Relaxed surfaces of Ag (P63/mmc)

Miller indices refer to the conventional cell with roughly a = 2.9 Å, c = 4.7 Å. A slab's termination, or an adsorbate's site, needn't be the most stable one. Unless it was free, the lattice is the bulk crystal's, which may come from another functional.

A (10-11) slab (Ag14), relaxed in r2SCAN+rVV10:
14
Lattice="2.8774 0 0 1.4387 5.3482 0 0 0 27.9969" pbc="T T F"
Ag 2.877 2.371 7.254
Ag 1.436 4.848 7.552
Ag 1.437 1.179 9.395
Ag 2.876 3.682 9.779
Ag 2.876 0.041 11.611
Ag 1.439 2.519 11.966
Ag 2.876 4.228 13.817
Ag 2.879 1.367 14.179
Ag 1.439 3.076 16.031
Ag 1.44 0.205 16.385
Ag 2.879 1.913 18.218
Ag 1.441 4.416 18.602
Ag 1.442 0.747 20.445
Ag 2.877 3.224 20.742

A (10-10) slab (Ag12), relaxed in r2SCAN+rVV10:
12
Lattice="2.8774 0 0 0 4.7322 0 0 0 27.6903" pbc="T T F"
Ag 1.439 3.549 7.259
Ag 0 1.183 7.961
Ag 0 3.549 9.689
Ag 1.439 1.183 10.512
Ag 1.439 3.549 12.17
Ag 0 1.183 13.022
Ag 0 3.549 14.668
Ag 1.439 1.183 15.52
Ag 1.439 3.549 17.178
Ag 0 1.183 18.002
Ag 0 3.549 19.729
Ag 1.439 1.183 20.432

A (0001) slab (Ag6), relaxed in r2SCAN+rVV10:
6
Lattice="2.8774 0 0 -1.4387 2.4919 0 0 0 26.2304" pbc="T T F"
Ag 1.439 0.831 7.22
Ag 0 1.661 9.569
Ag 1.439 0.831 11.931
Ag 0 1.661 14.3
Ag 1.439 0.831 16.661
Ag 0 1.661 19.011

A (30-32) slab (Ag30), relaxed in r2SCAN+rVV10:
30
Lattice="2.8774 0 0 0 15.0459 0 0 0 25.3725" pbc="T T F"
Ag 1.439 0.807 7.292
Ag 0 13.374 7.275
Ag 1.439 8.12 8.028
Ag 0 10.608 7.971
Ag 0 2.836 8.695
Ag 1.439 5.327 8.713
Ag 0 0.023 9.595
Ag 1.439 12.526 9.576
Ag 0 7.246 10.323
Ag 1.439 9.771 10.349
Ag 1.439 1.987 11.103
Ag 0 4.484 11.07
Ag 0 11.714 11.939
Ag 1.439 14.227 11.91
Ag 1.439 6.444 12.684
Ag 0 8.94 12.689
Ag 1.439 3.67 13.434
Ag 0 1.156 13.462
Ag 1.439 10.9 14.302
Ag 0 13.397 14.27
Ag 0 5.613 15.024
Ag 1.439 8.138 15.049
Ag 1.439 0.315 15.777
Ag 0 2.858 15.797
Ag 0 10.057 16.66
Ag 1.439 12.548 16.678
Ag 0 7.264 17.345
Ag 1.439 4.776 17.401
Ag 1.439 2.01 18.097
Ag 0 14.577 18.08

A (30-31) slab (Ag30), relaxed in r2SCAN+rVV10:
30
Lattice="2.8774 0 0 1.4387 14.4135 0 0 0 26.2629" pbc="T T F"
Ag 1.44 1 7.313
Ag 1.44 12.971 7.682
Ag 1.44 5.676 8.079
Ag 2.879 3.219 8.389
Ag 1.439 10.35 8.788
Ag 2.878 7.895 9.166
Ag 2.879 0.601 9.715
Ag 2.879 12.502 10.087
Ag 2.879 5.256 10.47
Ag 1.441 2.783 10.899
Ag 2.878 9.897 11.252
Ag 1.44 7.443 11.677
Ag 1.439 0.142 12.127
Ag 1.44 12.083 12.545
Ag 1.438 4.831 12.909
Ag 2.878 2.336 13.354
Ag 1.437 9.498 13.718
Ag 2.877 7.026 14.136
Ag 1.438 14.138 14.586
Ag 2.877 11.684 15.011
Ag 2.876 4.385 15.364
Ag 1.438 1.912 15.793
Ag 2.876 9.08 16.176
Ag 1.437 6.566 16.548
Ag 2.876 13.687 17.097
Ag 1.438 11.231 17.475
Ag 1.437 3.949 17.874
Ag 2.876 1.492 18.184
Ag 1.437 8.61 18.581
Ag 2.876 6.168 18.95

A (30-32) slab (Ag60), relaxed in r2SCAN+rVV10:
60
Lattice="2.8774 0 0 0 30.0918 0 0 0 26.1562" pbc="T T F"
Ag 1.439 0.818 7.29
Ag 0 28.434 7.267
Ag 1.439 23.158 8.026
Ag 0 25.656 7.965
Ag 1.439 8.106 8.07
Ag 0 10.577 8.091
Ag 0 2.834 8.713
Ag 1.439 5.326 8.747
Ag 1.439 20.374 8.717
Ag 0 17.879 8.791
Ag 1.439 12.589 9.505
Ag 0 15.08 9.49
Ag 0 0.03 9.596
Ag 1.439 27.58 9.559
Ag 0 22.289 10.324
Ag 1.439 24.823 10.337
Ag 0 7.24 10.366
Ag 1.439 9.783 10.399
Ag 1.439 1.983 11.12
Ag 0 4.475 11.102
Ag 1.439 16.998 11.084
Ag 0 19.536 11.097
Ag 0 11.733 11.922
Ag 1.439 14.233 11.856
Ag 0 26.769 11.911
Ag 1.439 29.279 11.902
Ag 1.439 6.432 12.721
Ag 0 8.94 12.714
Ag 1.439 21.481 12.685
Ag 0 23.985 12.671
Ag 0 16.199 13.442
Ag 1.439 18.708 13.435
Ag 0 1.154 13.485
Ag 1.439 3.658 13.471
Ag 0 13.406 14.234
Ag 0 28.462 14.245
Ag 1.439 10.906 14.3
Ag 1.439 25.952 14.254
Ag 1.439 23.156 15.036
Ag 0 5.603 15.059
Ag 1.439 8.142 15.072
Ag 0 20.664 15.054
Ag 1.439 0.316 15.82
Ag 0 2.85 15.832
Ag 1.439 15.356 15.757
Ag 0 17.899 15.79
Ag 0 25.109 16.561
Ag 1.439 27.651 16.597
Ag 0 10.06 16.666
Ag 1.439 12.55 16.651
Ag 1.439 4.766 17.44
Ag 0 7.26 17.365
Ag 1.439 19.813 17.41
Ag 0 22.305 17.443
Ag 1.439 1.981 18.13
Ag 0 14.562 18.065
Ag 1.439 17.033 18.087
Ag 0 29.575 18.192
Ag 1.439 24.322 18.866
Ag 0 26.797 18.889

A (21-33) slab (Ag30), relaxed in r2SCAN+rVV10:
30
Lattice="5.5383 0 0 -0.7475 7.5762 0 0 0 25.8562" pbc="T T F"
Ag 1.555 7.248 7.32
Ag 4.324 6.479 7.426
Ag 4.311 1.535 8.138
Ag 1.532 2.308 8.05
Ag 0.778 4.941 8.757
Ag 3.548 4.168 8.875
Ag 0.779 0.065 9.652
Ag 2.802 6.806 9.78
Ag 0.024 2.739 10.425
Ag 2.818 1.93 10.573
Ag 4.832 5.374 11.242
Ag 2.061 4.575 11.368
Ag 4.83 0.467 12.05
Ag 1.317 7.239 12.182
Ag 4.09 3.126 12.871
Ag 1.313 2.325 12.985
Ag 3.338 5.788 13.674
Ag 0.572 4.984 13.806
Ag 3.342 0.876 14.488
Ag 0.571 0.077 14.614
Ag 2.585 3.521 15.283
Ag -0.16 2.712 15.431
Ag 1.853 6.221 16.076
Ag 4.624 5.386 16.205
Ag 1.855 1.283 16.982
Ag 4.625 0.51 17.099
Ag 1.092 3.916 17.718
Ag 3.871 3.143 17.806
Ag 0.332 6.548 18.43
Ag 3.1 5.779 18.536

A (20-21) slab (Ag26), relaxed in r2SCAN+rVV10:
26
Lattice="2.8774 0 0 1.4387 9.7869 0 0 0 29.0596" pbc="T T F"
Ag 1.439 0.922 7.299
Ag 1.439 8.243 7.469
Ag 1.439 5.529 8.38
Ag 2.877 3.047 8.55
Ag 2.877 0.317 9.654
Ag 2.877 7.567 9.822
Ag 2.877 4.866 10.791
Ag 1.439 2.385 11.016
Ag 2.877 9.446 12.021
Ag 1.439 6.941 12.226
Ag 1.439 4.243 13.21
Ag 2.877 1.739 13.434
Ag 1.439 8.819 14.427
Ag 2.877 6.314 14.633
Ag 2.877 3.606 15.626
Ag 1.439 1.103 15.849
Ag 2.877 8.191 16.833
Ag 1.439 5.687 17.039
Ag 1.439 2.96 18.043
Ag 2.877 0.479 18.268
Ag 1.439 7.565 19.238
Ag 2.877 5.028 19.405
Ag 2.877 2.299 20.51
Ag 2.877 9.603 20.679
Ag 2.877 6.89 21.59
Ag 1.439 4.424 21.761

A (10-16) slab (Ag30), relaxed in r2SCAN+rVV10:
30
Lattice="2.8774 0 0 0 15.6825 0 0 0 25.1777" pbc="T T F"
Ag 1.439 15.221 7.329
Ag 1.439 6.614 7.557
Ag 0 12.866 7.973
Ag 0 4.257 8.204
Ag 1.439 10.524 8.688
Ag 1.439 1.897 8.879
Ag 0 8.187 9.414
Ag 0 15.227 9.747
Ag 1.439 5.772 10.236
Ag 1.439 12.811 10.47
Ag 0 3.367 10.93
Ag 0 10.428 11.208
Ag 1.439 1.009 11.732
Ag 1.439 8.054 11.951
Ag 0 14.302 12.462
Ag 0 5.664 12.716
Ag 1.439 11.913 13.227
Ag 1.439 3.274 13.445
Ag 0 9.538 13.97
Ag 0 0.916 14.248
Ag 1.439 7.155 14.708
Ag 1.439 14.194 14.941
Ag 0 4.739 15.431
Ag 0 11.779 15.764
Ag 1.439 2.386 16.299
Ag 1.439 9.442 16.49
Ag 0 0.027 16.974
Ag 0 7.101 17.205
Ag 1.439 13.352 17.62
Ag 1.439 4.745 17.849

A (20-23) slab (Ag30), relaxed in r2SCAN+rVV10:
30
Lattice="2.8774 0 0 1.4387 12.0607 0 0 0 28.2513" pbc="T T F"
Ag 1.439 0.468 7.285
Ag 1.439 3.315 7.431
Ag 2.877 5.683 8.155
Ag 2.877 8.528 8.339
Ag 1.439 10.881 9.08
Ag 2.877 1.745 9.344
Ag 1.439 4.14 10.147
Ag 1.439 7.006 10.272
Ag 2.877 9.393 11.091
Ag 1.439 0.181 11.268
Ag 2.877 2.572 12.08
Ag 2.877 5.48 12.254
Ag 1.439 7.85 13.051
Ag 1.439 10.717 13.234
Ag 1.439 1.038 14.048
Ag 1.439 3.924 14.204
Ag 2.877 6.306 15.018
Ag 2.877 9.173 15.2
Ag 1.439 11.542 15.998
Ag 2.877 2.39 16.171
Ag 1.439 4.781 16.984
Ag 1.439 7.63 17.161
Ag 2.877 10.017 17.979
Ag 1.439 0.822 18.104
Ag 2.877 3.217 18.907
Ag 2.877 6.142 19.172
Ag 1.439 8.495 19.912
Ag 1.439 11.34 20.097
Ag 1.439 1.647 20.821
Ag 1.439 4.494 20.967

A (31-40) slab (Ag30), relaxed in r2SCAN+rVV10:
30
Lattice="4.7322 0 0 0 10.3747 0 0 0 24.5366" pbc="T T F"
Ag 1.183 8.779 7.33
Ag 3.549 7.253 7.757
Ag 1.183 1.189 7.962
Ag 3.549 10.02 8.313
Ag 1.183 3.97 8.591
Ag 3.549 2.406 8.982
Ag 1.183 6.727 9.235
Ag 3.549 5.159 9.673
Ag 1.183 9.569 9.996
Ag 3.549 7.969 10.459
Ag 1.183 2.007 10.652
Ag 3.549 0.402 11.127
Ag 1.183 4.802 11.328
Ag 3.549 3.19 11.807
Ag 1.183 7.589 12.043
Ag 3.549 5.978 12.494
Ag 1.183 0.002 12.73
Ag 3.549 8.765 13.209
Ag 1.183 2.79 13.41
Ag 3.549 1.185 13.885
Ag 1.183 5.597 14.078
Ag 3.549 3.998 14.541
Ag 1.183 8.408 14.864
Ag 3.549 6.84 15.301
Ag 1.183 0.786 15.555
Ag 3.549 9.597 15.946
Ag 1.183 3.546 16.224
Ag 3.549 2.003 16.575
Ag 1.183 6.314 16.78
Ag 3.549 4.788 17.206
